Relaxed structures: Pm-3m RbCaF3(110) on F-43m ZnS(110)

3 cells of RbCaF3(110) on 4 of ZnS(110), with [1-11] along [1-10]; the film is strained by −1.2% and −1.2% in the plane and +1.1% along its normal. The learned potential PET-MAD placed the film on the substrate, for up to three pairs of terminations. DFT then relaxed up to 6 Å on each side of the interface, with the rest of the substrate held and the rest of the film rigid, and the same atoms of each slab alone.

The interface (18 Ca, 54 F, 18 Rb, 40 S and 40 Zn atoms), relaxed in r2SCAN+rVV10:
170
Lattice="7.595 0 0 0 10.7409 0 0 0 50.4" pbc="T T F"
S 3.796 4.121 6.879
S 7.593 4.121 6.879
S 3.796 9.491 6.879
S 7.593 9.491 6.879
Zn 1.896 3.067 7.445
Zn 5.693 3.067 7.445
Zn 1.896 8.438 7.445
Zn 5.693 8.438 7.445
Zn 0.002 5.366 8.82
Zn 3.799 5.366 8.82
Zn 0.002 10.737 8.82
Zn 3.799 10.737 8.82
S 1.9 1.343 8.921
S 5.697 1.343 8.921
S 1.9 6.714 8.921
S 5.697 6.714 8.921
Zn 1.9 2.696 10.827
Zn 5.697 2.696 10.827
S 0.001 4.047 10.778
S 3.799 4.047 10.778
Zn 1.9 8.066 10.827
Zn 5.697 8.066 10.827
S 0.001 9.418 10.778
S 3.799 9.418 10.778
Zn 0 0 12.698
Zn 3.798 0 12.698
S 1.899 1.343 12.698
S 5.696 1.343 12.698
Zn 0 5.37 12.698
Zn 3.798 5.37 12.698
S 1.899 6.713 12.698
S 5.696 6.713 12.698
Zn 1.899 2.685 14.597
Zn 5.696 2.685 14.597
S 0 4.028 14.597
S 3.798 4.028 14.597
Zn 1.899 8.056 14.597
Zn 5.696 8.056 14.597
S 0 9.398 14.597
S 3.798 9.398 14.597
Zn 0 0 16.495
Zn 3.798 0 16.495
S 1.899 1.343 16.495
S 5.696 1.343 16.495
Zn 0 5.37 16.495
Zn 3.798 5.37 16.495
S 1.899 6.713 16.495
S 5.696 6.713 16.495
Zn 1.899 2.685 18.394
Zn 5.696 2.685 18.394
S 0 4.028 18.394
S 3.798 4.028 18.394
Zn 1.899 8.056 18.394
Zn 5.696 8.056 18.394
S 0 9.398 18.394
S 3.798 9.398 18.394
Zn 0.021 0.015 20.271
Zn 3.796 0.026 20.266
S 5.707 1.348 20.3
S 1.905 1.371 20.311
Zn 3.778 5.369 20.295
Zn 7.589 5.377 20.276
S 1.89 6.724 20.316
S 5.683 6.708 20.292
S 0.024 9.401 22.145
S 3.813 9.412 22.14
Zn 5.669 2.653 22.233
S 3.776 3.994 22.201
S 7.569 4.012 22.162
Zn 5.715 8.088 22.18
Zn 1.858 2.649 22.282
Zn 1.939 8.059 22.257
Zn 0.046 5.579 23.822
Zn 3.69 0.088 23.929
Zn 7.428 0.132 23.891
Zn 3.976 5.508 23.879
S 5.759 6.896 24.134
S 1.793 1.357 24.202
S 5.565 1.455 24.214
S 2.017 6.734 24.165
F 0.116 4.561 25.509
F 3.463 9.607 25.515
F 7.356 9.666 25.476
F 4.421 4.867 25.893
Ca 6.2 3.402 26.538
Ca 3.61 7.316 26.506
Ca 1.364 10.519 26.722
Rb 2.276 3.429 26.819
Rb 7.521 7.099 26.896
F 7.582 1.699 27.028
Rb 5.305 10.704 27.097
F 2.096 8.544 27.434
F 2.686 0.791 28.123
F 2.617 5.945 28.089
F 5.092 7.911 28.067
F 4.902 2.701 28.186
F 7.234 4.5 28.273
F 7.594 9.948 28.448
Ca 3.716 1.722 29.817
F 2.34 3.433 29.85
Ca 1.177 5.287 29.752
Ca 6.251 8.859 29.818
Rb 7.505 1.728 29.867
Rb 4.952 5.271 29.851
F 7.544 7.095 29.874
F 4.968 10.647 29.934
Rb 2.412 8.917 30.031
F 2.441 0.816 31.385
F 4.972 2.606 31.385
F 7.504 4.396 31.385
F 2.441 6.186 31.385
F 4.972 7.976 31.385
F 7.504 9.767 31.385
F 7.504 1.711 32.971
Rb 2.441 3.501 32.971
Ca 6.238 3.501 32.971
F 4.972 5.291 32.971
Ca 3.707 7.081 32.971
Rb 7.504 7.081 32.971
F 2.441 8.872 32.971
Ca 1.175 10.662 32.971
Rb 4.972 10.662 32.971
F 2.441 0.816 34.556
F 4.972 2.606 34.556
F 7.504 4.396 34.556
F 2.441 6.186 34.556
F 4.972 7.976 34.556
F 7.504 9.767 34.556
Ca 3.707 1.711 36.141
Rb 7.504 1.711 36.141
F 2.441 3.501 36.141
Ca 1.175 5.291 36.141
Rb 4.972 5.291 36.141
F 7.504 7.081 36.141
Rb 2.441 8.872 36.141
Ca 6.238 8.872 36.141
F 4.972 10.662 36.141
F 2.441 0.816 37.727
F 4.972 2.606 37.727
F 7.504 4.396 37.727
F 2.441 6.186 37.727
F 4.972 7.976 37.727
F 7.504 9.767 37.727
Rb 2.419 3.479 39.241
Rb 7.482 7.059 39.241
Rb 4.951 10.64 39.241
F 7.526 1.725 39.304
Ca 6.231 3.495 39.33
F 4.994 5.305 39.304
Ca 3.699 7.075 39.33
F 2.462 8.885 39.304
Ca 1.168 10.655 39.33
F 4.766 2.462 40.664
F 2.234 6.043 40.664
F 7.298 9.623 40.664
F 2.344 0.745 41.053
F 7.407 4.326 41.053
F 4.875 7.906 41.053
Rb 7.478 1.685 42.361
Rb 4.946 5.265 42.361
Rb 2.414 8.845 42.361
Ca 3.785 1.761 42.481
Ca 1.253 5.342 42.481
Ca 6.316 8.922 42.481
F 2.198 3.325 42.638
F 7.261 6.905 42.638
F 4.729 10.485 42.638
F 5.321 2.845 43.506
F 2.79 6.426 43.506
F 0.258 10.006 43.506

The strained slab of Pm-3m RbCaF3(110) alone (18 Ca, 54 F and 18 Rb atoms), relaxed in r2SCAN+rVV10:
90
Lattice="7.595 0 0 0 10.7409 0 0 0 32" pbc="T T F"
F 2.784 1.062 7.084
F 0.253 4.637 7.08
F 5.314 8.218 7.08
F 7.273 1.546 7.963
F 4.751 5.134 7.981
F 2.21 8.71 7.958
Ca 6.31 3.549 8.086
Ca 3.775 7.133 8.087
Ca 1.245 10.712 8.086
Rb 2.403 3.477 8.195
Rb 7.466 7.054 8.185
Rb 4.933 10.633 8.191
F 4.872 2.532 9.515
F 2.334 6.115 9.511
F 7.401 9.693 9.513
F 2.224 0.663 9.912
F 7.297 4.233 9.911
F 4.748 7.834 9.912
Ca 3.692 1.702 11.23
Ca 1.161 5.282 11.229
Ca 6.223 8.862 11.229
Rb 7.473 1.691 11.326
F 2.456 3.513 11.259
Rb 4.946 5.27 11.322
F 7.507 7.085 11.254
Rb 2.413 8.856 11.333
F 4.983 10.671 11.262
F 2.434 0.813 12.831
F 4.966 2.603 12.831
F 7.497 4.393 12.831
F 2.434 6.183 12.831
F 4.966 7.973 12.831
F 7.497 9.764 12.831
F 7.497 1.708 14.416
Rb 2.434 3.498 14.416
Ca 6.232 3.498 14.416
F 4.966 5.288 14.416
Ca 3.7 7.078 14.416
Rb 7.497 7.078 14.416
F 2.434 8.869 14.416
Ca 1.168 10.659 14.416
Rb 4.966 10.659 14.416
F 2.434 0.813 16.002
F 4.966 2.603 16.002
F 7.497 4.393 16.002
F 2.434 6.183 16.002
F 4.966 7.973 16.002
F 7.497 9.764 16.002
Ca 3.7 1.708 17.587
Rb 7.497 1.708 17.587
F 2.434 3.498 17.587
Ca 1.168 5.288 17.587
Rb 4.966 5.288 17.587
F 7.497 7.078 17.587
Rb 2.434 8.869 17.587
Ca 6.232 8.869 17.587
F 4.966 10.659 17.587
F 2.434 0.813 19.173
F 4.966 2.603 19.173
F 7.497 4.393 19.173
F 2.434 6.183 19.173
F 4.966 7.973 19.173
F 7.497 9.764 19.173
Rb 2.412 3.476 20.687
Rb 7.476 7.056 20.687
Rb 4.944 10.637 20.687
F 7.519 1.722 20.75
Ca 6.224 3.492 20.776
F 4.987 5.302 20.75
Ca 3.693 7.072 20.776
F 2.456 8.882 20.75
Ca 1.161 10.652 20.776
F 4.759 2.459 22.11
F 2.228 6.04 22.11
F 7.291 9.62 22.11
F 2.337 0.742 22.499
F 7.4 4.323 22.499
F 4.869 7.903 22.499
Rb 7.471 1.682 23.808
Rb 4.94 5.262 23.808
Rb 2.408 8.842 23.808
Ca 3.778 1.758 23.927
Ca 1.247 5.339 23.927
Ca 6.31 8.919 23.927
F 2.191 3.322 24.084
F 7.255 6.902 24.084
F 4.723 10.482 24.084
F 5.315 2.842 24.952
F 2.783 6.423 24.952
F 0.251 10.003 24.952
